Relaxed structures from a DFT study of the Σ37 (743)[-111] symmetric tilt grain boundary in bcc Mo

They can include metastable forms and reference structures, such as a clean host or a free molecule. Learned potentials proposed many of the starting structures, and made any amorphous part.

One form of the boundary (Mo70), relaxed in r2SCAN:
70
Lattice="2.7287 0 0 -0.9096 15.6485 0 0 0 25.9458" pbc="T T T"
Mo 1.288 4.561 0.535
Mo 1.322 0.134 0.73
Mo 0.442 11.33 0.907
Mo 0.393 6.846 1.586
Mo 0.398 2.458 1.966
Mo -0.472 13.671 2.067
Mo -0.49 9.179 2.385
Mo 2.228 4.757 3.156
Mo 2.246 0.33 3.31
Mo 1.341 11.544 3.4
Mo 1.341 7.015 4.277
Mo 1.325 2.623 4.573
Mo 0.414 13.818 4.613
Mo 0.382 9.389 4.768
Mo 0.478 4.899 5.83
Mo 0.426 0.412 5.861
Mo -0.514 11.652 5.874
Mo 1.349 9.365 7.081
Mo 2.268 2.638 7.227
Mo 1.351 13.813 7.21
Mo -0.394 6.924 7.543
Mo -0.362 11.501 8.498
Mo 0.499 0.301 8.582
Mo 0.481 4.719 8.732
Mo 0.5 9.132 9.477
Mo 0.512 13.631 9.796
Mo 1.371 2.426 9.893
Mo 1.382 6.812 10.27
Mo 1.458 11.296 10.961
Mo 2.323 0.099 11.128
Mo 2.288 4.525 11.334
Mo -0.385 8.965 11.968
Mo -0.384 13.409 12.347
Mo 0.469 2.207 12.475
Mo 0.478 6.648 12.856
Mo 0.531 11.088 13.508
Mo 0.497 15.514 13.703
Mo 1.377 4.318 13.88
Mo 1.426 8.803 14.559
Mo 1.422 13.19 14.939
Mo 2.291 1.977 15.04
Mo 2.309 6.47 15.358
Mo -0.409 10.892 16.129
Mo -0.427 15.319 16.283
Mo 0.478 4.105 16.373
Mo 0.478 8.634 17.25
Mo 0.494 13.026 17.546
Mo 1.405 1.83 17.586
Mo 1.437 6.26 17.741
Mo 2.333 3.996 18.847
Mo 1.341 10.75 18.803
Mo 1.393 15.236 18.834
Mo 0.47 6.283 20.054
Mo 0.468 1.836 20.183
Mo -0.449 13.01 20.199
Mo 2.213 8.724 20.516
Mo 2.181 4.148 21.471
Mo 1.32 15.348 21.554
Mo 1.339 10.93 21.705
Mo 1.319 6.517 22.449
Mo 1.307 2.018 22.769
Mo 0.448 13.222 22.866
Mo 0.437 8.836 23.242
Mo 0.361 4.352 23.934
Mo -0.503 15.549 24.101
Mo -0.468 11.124 24.307
Mo 2.204 6.683 24.94
Mo 2.203 2.239 25.32
Mo 1.35 13.442 25.448
Mo 1.341 9 25.829

One form of the boundary (Mo68), relaxed in r2SCAN:
68
Lattice="2.7287 0 0 -0.9096 15.6485 0 0 0 25.2797" pbc="T T T"
Mo 1.315 6.81 0.489
Mo 1.3 2.407 0.865
Mo 0.426 13.517 1.037
Mo 0.418 9.055 1.577
Mo 0.398 4.735 2.02
Mo 0.413 0.263 2.199
Mo -0.475 11.369 2.468
Mo 2.248 7.008 3.178
Mo 2.232 2.6 3.411
Mo 1.328 13.765 3.503
Mo 1.363 9.243 4.307
Mo 1.331 4.901 4.647
Mo 1.306 0.42 4.714
Mo 0.388 11.609 4.854
Mo 0.414 2.687 5.947
Mo 0.501 7.169 5.91
Mo -0.53 13.884 5.959
Mo 1.356 11.582 7.168
Mo 2.237 0.416 7.282
Mo 2.279 4.928 7.32
Mo -0.371 9.146 7.676
Mo -0.367 13.716 8.565
Mo 0.483 2.58 8.65
Mo 0.513 6.976 8.876
Mo 0.515 11.322 9.566
Mo 1.399 0.227 9.828
Mo 1.377 4.705 10.013
Mo 1.411 9.025 10.451
Mo 1.448 13.487 11.002
Mo 2.307 2.373 11.166
Mo 2.314 6.779 11.552
Mo -0.379 11.119 12.066
Mo -0.407 15.636 12.328
Mo 0.47 4.498 12.595
Mo 0.504 8.839 13.129
Mo 0.519 13.241 13.505
Mo 1.393 2.132 13.677
Mo 1.401 6.593 14.216
Mo 1.421 10.914 14.66
Mo 1.406 15.385 14.839
Mo 2.294 4.28 15.107
Mo -0.429 8.64 15.818
Mo 0.491 1.884 16.143
Mo -0.413 13.048 16.051
Mo 0.456 6.406 16.947
Mo 0.489 10.747 17.287
Mo 0.513 15.228 17.354
Mo 1.431 4.04 17.494
Mo 2.349 1.764 18.599
Mo 1.318 8.479 18.55
Mo 1.406 12.961 18.587
Mo 0.463 4.066 19.807
Mo -0.418 15.233 19.922
Mo -0.46 10.72 19.96
Mo 2.19 6.502 20.316
Mo 2.186 1.932 21.205
Mo 1.336 13.068 21.29
Mo 1.306 8.673 21.516
Mo 1.305 4.327 22.206
Mo 0.42 15.422 22.467
Mo 0.442 10.943 22.653
Mo 0.408 6.623 23.091
Mo 0.372 2.161 23.641
Mo -0.488 13.276 23.806
Mo -0.494 8.869 24.191
Mo 2.198 4.529 24.706
Mo 2.226 0.013 24.968
Mo 1.349 11.151 25.234

One form of the boundary (Mo66), relaxed in r2SCAN:
66
Lattice="2.7287 0 0 -0.9096 15.6485 0 0 0 24.5609" pbc="T T T"
Mo 1.412 8.717 0.039
Mo 1.437 4.402 0.372
Mo 0.53 15.507 0.901
Mo 0.51 10.999 1.238
Mo 0.517 6.669 1.522
Mo 0.531 2.277 1.94
Mo -0.382 13.328 2.321
Mo -0.39 8.932 2.707
Mo 2.358 4.605 3.002
Mo 2.374 0.094 3.338
Mo 1.421 11.202 3.874
Mo 1.429 6.892 4.197
Mo 1.432 2.485 4.437
Mo 0.515 13.531 4.767
Mo 0.546 9.149 5.392
Mo 0.542 4.807 5.583
Mo 0.587 0.311 5.742
Mo -0.36 11.33 6.629
Mo -0.413 7.121 6.942
Mo 2.245 2.673 6.996
Mo 1.352 13.782 7.132
Mo 0.339 0.476 8.309
Mo 0.426 4.917 8.331
Mo 0.509 9.348 8.363
Mo 0.354 13.839 9.413
Mo 1.295 2.669 9.567
Mo 1.339 7.104 9.653
Mo 1.339 11.445 9.931
Mo 2.201 0.368 10.751
Mo 2.236 4.831 10.909
Mo -0.49 9.2 11.106
Mo -0.528 13.59 11.764
Mo 0.396 2.532 12.091
Mo 0.407 6.931 12.32
Mo 0.382 11.247 12.652
Mo 1.289 0.141 13.182
Mo 1.309 4.65 13.519
Mo 1.302 8.979 13.802
Mo 1.288 13.372 14.22
Mo 2.201 2.32 14.601
Mo 2.209 6.717 14.987
Mo -0.539 11.044 15.283
Mo -0.555 15.555 15.618
Mo 0.398 4.446 16.155
Mo 0.39 8.756 16.477
Mo 0.388 13.164 16.717
Mo 1.304 2.118 17.047
Mo 1.273 6.5 17.672
Mo 1.277 10.842 17.863
Mo 1.232 15.338 18.022
Mo 2.179 4.319 18.91
Mo 2.232 8.528 19.222
Mo -0.426 12.975 19.276
Mo 0.467 1.867 19.412
Mo 1.311 6.3 20.643
Mo 1.393 10.732 20.612
Mo 1.48 15.172 20.589
Mo 1.465 1.809 21.693
Mo 0.524 12.979 21.848
Mo 0.48 8.544 21.934
Mo 0.48 4.203 22.211
Mo -0.382 15.28 23.032
Mo -0.417 10.818 23.19
Mo 2.309 6.449 23.387
Mo 2.347 2.059 24.044
Mo 1.423 13.117 24.372

One form of the boundary (Mo70), relaxed in r2SCAN:
70
Lattice="2.7287 0 0 -0.9096 15.6485 0 0 0 25.9385" pbc="T T T"
Mo 0.3 8.814 0.279
Mo 0.232 4.336 0.951
Mo -0.635 15.522 1.132
Mo -0.61 11.104 1.347
Mo 2.068 6.661 1.973
Mo 2.066 2.215 2.356
Mo 1.213 13.42 2.488
Mo 1.196 8.981 2.873
Mo 1.147 4.537 3.506
Mo 1.195 0.11 3.708
Mo 0.312 11.309 3.888
Mo 0.24 6.825 4.554
Mo 0.267 2.436 4.93
Mo -0.623 13.644 5.037
Mo 2.054 9.15 5.368
Mo 2.075 4.74 6.11
Mo 2.176 0.319 6.293
Mo 1.278 11.532 6.381
Mo 1.182 6.972 7.262
Mo 1.17 2.636 7.536
Mo -0.201 13.821 7.689
Mo 0.018 9.368 7.765
Mo 0.406 4.901 8.819
Mo 0.658 11.644 8.94
Mo 1.576 0.4 8.963
Mo 1.558 9.358 10.069
Mo 2.407 2.643 10.236
Mo 1.576 13.809 10.229
Mo -0.275 6.948 10.498
Mo -0.237 11.529 11.428
Mo 0.648 0.319 11.529
Mo 0.63 4.736 11.705
Mo 0.651 9.154 12.442
Mo 0.663 13.657 12.769
Mo 1.519 2.444 12.878
Mo 1.519 6.835 13.249
Mo 1.587 11.312 13.92
Mo 2.454 0.126 14.101
Mo 2.43 4.544 14.316
Mo -0.249 8.987 14.942
Mo -0.247 13.433 15.325
Mo 0.606 2.229 15.457
Mo 0.623 6.667 15.842
Mo 0.672 11.112 16.475
Mo 0.625 15.538 16.677
Mo 1.507 4.339 16.857
Mo 1.579 8.823 17.523
Mo 1.552 13.213 17.899
Mo 2.442 2.004 18.006
Mo -0.234 6.498 18.337
Mo -0.256 10.909 19.08
Mo -0.357 15.33 19.262
Mo 0.541 4.116 19.351
Mo 0.637 8.676 20.231
Mo 0.649 13.012 20.506
Mo 2.02 1.828 20.659
Mo 1.801 6.28 20.734
Mo 1.413 10.748 21.789
Mo 1.161 4.005 21.909
Mo 0.243 15.248 21.933
Mo 0.262 6.291 23.039
Mo 0.243 1.84 23.198
Mo -0.588 13.005 23.205
Mo 2.094 8.701 23.467
Mo 2.056 4.12 24.397
Mo 1.171 15.33 24.498
Mo 1.189 10.913 24.674
Mo 1.169 6.495 25.412
Mo 1.156 1.992 25.739
Mo 0.3 13.204 25.847

One form of the boundary (Mo72), relaxed in r2SCAN:
72
Lattice="2.7287 0 0 -0.9096 15.6485 0 0 0 26.7106" pbc="T T T"
Mo 2.094 10.134 0.239
Mo 2.133 5.77 0.454
Mo 2.127 1.319 0.763
Mo 1.167 12.41 1.376
Mo 1.221 8.067 1.669
Mo 1.235 3.668 1.843
Mo 0.222 14.763 2.232
Mo 0.313 10.341 2.901
Mo 0.324 5.971 3.055
Mo 0.362 1.531 3.226
Mo -0.604 12.571 4.087
Mo 2.174 8.231 4.324
Mo 2.1 3.848 4.383
Mo 0.925 14.983 4.597
Mo 1.346 10.481 5.621
Mo 1.279 6.056 5.655
Mo 2.491 1.601 5.764
Mo -0.266 14.94 6.872
Mo 0.61 3.792 7.023
Mo 0.476 8.256 7.019
Mo 0.638 12.512 7.302
Mo 1.568 1.484 8.219
Mo 1.578 5.922 8.376
Mo 1.534 10.309 8.549
Mo 1.534 14.732 9.214
Mo 2.471 3.622 9.582
Mo -0.299 8.026 9.736
Mo -0.319 12.389 10.049
Mo 0.651 1.282 10.676
Mo 0.648 5.731 10.97
Mo 0.607 10.099 11.183
Mo 0.62 14.542 11.653
Mo 1.564 3.425 12.135
Mo 1.522 7.809 12.378
Mo 1.5 12.19 12.646
Mo 2.46 1.076 13.155
Mo -0.275 5.514 13.594
Mo -0.314 9.879 13.809
Mo -0.308 14.33 14.119
Mo 0.652 3.238 14.732
Mo 0.598 7.582 15.024
Mo 0.584 11.981 15.198
Mo 1.597 0.885 15.587
Mo 1.506 5.307 16.256
Mo 1.495 9.678 16.411
Mo 1.457 14.117 16.581
Mo 2.423 3.078 17.442
Mo -0.355 7.417 17.679
Mo -0.281 11.801 17.738
Mo 0.894 0.666 17.952
Mo 0.473 5.168 18.976
Mo 0.54 9.592 19.01
Mo -0.672 14.048 19.119
Mo 2.085 0.709 20.228
Mo 1.343 7.393 20.374
Mo 1.209 11.856 20.378
Mo 1.181 3.136 20.657
Mo 0.251 14.164 21.575
Mo 0.241 9.727 21.732
Mo 0.285 5.34 21.905
Mo 0.285 0.917 22.569
Mo -0.652 12.027 22.938
Mo 2.118 7.622 23.091
Mo 2.138 3.26 23.404
Mo 1.169 14.366 24.031
Mo 1.171 9.918 24.325
Mo 1.212 5.55 24.539
Mo 1.199 1.107 25.008
Mo 0.255 12.224 25.491
Mo 0.297 7.84 25.733
Mo 0.319 3.459 26.001
Mo -0.641 14.572 26.51

The cleaved cell (Mo70), relaxed in r2SCAN:
70
Lattice="2.7287 0 0 -0.9096 15.6485 0 0 0 38.9458" pbc="T T F"
Mo 1.403 9.416 6.999
Mo 1.39 13.793 7.336
Mo 2.284 2.585 7.625
Mo 2.287 7.093 7.946
Mo -0.425 11.506 8.258
Mo 0.478 0.282 8.557
Mo 0.51 4.749 8.864
Mo 0.555 9.192 9.353
Mo 0.569 13.611 9.707
Mo 1.453 2.408 9.974
Mo 1.445 6.871 10.381
Mo 1.463 11.299 10.841
Mo 2.351 0.065 11.123
Mo 2.34 4.527 11.419
Mo -0.376 8.992 11.957
Mo -0.371 13.379 12.33
Mo 0.504 2.176 12.553
Mo 0.512 6.672 12.933
Mo 0.53 11.088 13.473
Mo 0.512 15.479 13.717
Mo 1.406 4.311 13.942
Mo 1.443 8.808 14.553
Mo 1.437 13.168 14.924
Mo 2.325 1.949 15.075
Mo 2.339 6.477 15.403
Mo -0.398 10.88 16.114
Mo -0.407 15.286 16.292
Mo 0.508 4.084 16.407
Mo 0.487 8.635 17.263
Mo 1.422 1.794 17.615
Mo 0.498 12.995 17.554
Mo 1.457 6.249 17.773
Mo 1.335 10.731 18.834
Mo 2.355 3.972 18.874
Mo 1.399 15.195 18.861
Mo 0.473 6.278 20.07
Mo 0.484 1.799 20.193
Mo -0.458 12.979 20.23
Mo 2.203 8.721 20.542
Mo 2.173 4.13 21.469
Mo 1.307 15.306 21.579
Mo 1.313 10.916 21.757
Mo 1.313 6.528 22.454
Mo 1.31 1.987 22.771
Mo 0.429 13.197 22.933
Mo 0.422 8.847 23.3
Mo 0.362 4.353 23.913
Mo -0.509 15.517 24.135
Mo -0.486 11.119 24.403
Mo 2.196 6.713 24.917
Mo 2.194 2.21 25.293
Mo 1.324 13.419 25.53
Mo 1.322 9.026 25.908
Mo 1.289 4.572 26.398
Mo 1.315 0.095 26.681
Mo 0.423 11.325 26.987
Mo 0.407 6.906 27.468
Mo 0.398 2.438 27.859
Mo -0.481 13.65 28.138
Mo -0.478 9.224 28.518
Mo 2.237 4.789 28.964
Mo 2.257 0.328 29.284
Mo 1.346 11.539 29.591
Mo 1.31 7.118 30.044
Mo 1.255 2.662 30.419
Mo 0.361 13.853 30.717
Mo 0.359 9.437 30.967
Mo 0.34 4.977 31.315
Mo 0.344 0.51 31.64
Mo -0.533 11.749 31.947

The cleaved cell (Mo70), relaxed in r2SCAN:
70
Lattice="2.7287 0 0 -0.9096 15.6485 0 0 0 38.9458" pbc="T T F"
Mo -0.371 11.436 6.824
Mo 0.511 0.157 7.108
Mo 0.512 9.185 7.806
Mo 0.513 13.54 8.054
Mo 1.374 2.312 8.368
Mo 1.435 6.876 8.774
Mo 1.485 11.247 9.204
Mo 2.392 0.013 9.457
Mo 2.37 4.504 9.632
Mo -0.354 8.95 10.271
Mo -0.332 13.341 10.646
Mo 0.546 2.139 10.809
Mo 0.555 6.613 11.201
Mo 0.563 11.043 11.832
Mo 0.542 15.439 12.056
Mo 1.452 4.265 12.194
Mo 1.462 8.759 12.891
Mo 1.451 13.124 13.274
Mo 2.348 1.92 13.378
Mo -0.363 6.414 13.685
Mo -0.372 10.838 14.452
Mo -0.374 15.262 14.61
Mo 0.53 4.046 14.692
Mo 0.513 8.588 15.592
Mo 1.462 1.77 15.912
Mo 0.532 12.969 15.874
Mo 1.483 6.199 16.041
Mo 1.361 10.713 17.148
Mo 2.411 3.951 17.168
Mo 1.447 15.178 17.176
Mo 0.462 6.29 18.341
Mo 0.498 1.781 18.493
Mo -0.46 12.961 18.547
Mo 2.195 8.712 18.869
Mo 2.103 4.132 19.752
Mo 1.251 15.294 19.886
Mo 1.284 10.907 20.069
Mo 1.283 6.523 20.729
Mo 1.273 1.977 21.06
Mo 0.391 13.188 21.241
Mo 0.389 8.838 21.606
Mo 0.324 4.342 22.193
Mo -0.547 15.508 22.442
Mo -0.52 11.117 22.72
Mo 2.18 6.709 23.212
Mo 2.175 2.208 23.592
Mo 1.301 13.416 23.854
Mo 1.297 9.027 24.223
Mo 1.264 4.562 24.696
Mo 1.272 0.09 25.006
Mo 0.382 11.326 25.316
Mo 0.356 6.91 25.738
Mo 0.357 2.423 26.125
Mo -0.524 13.641 26.43
Mo -0.525 9.224 26.787
Mo 2.176 4.771 27.21
Mo 2.209 0.316 27.591
Mo 1.306 11.541 27.923
Mo 1.29 7.115 28.313
Mo 1.297 2.649 28.704
Mo 0.415 13.866 29.042
Mo 0.41 9.434 29.395
Mo 0.385 4.984 29.781
Mo 0.376 0.541 30.174
Mo -0.572 11.756 30.494
Mo 2.136 7.316 30.876
Mo 2.136 2.869 31.139
Mo 1.246 14.046 31.408
Mo 1.229 9.633 31.757
Mo 1.232 5.201 32.122
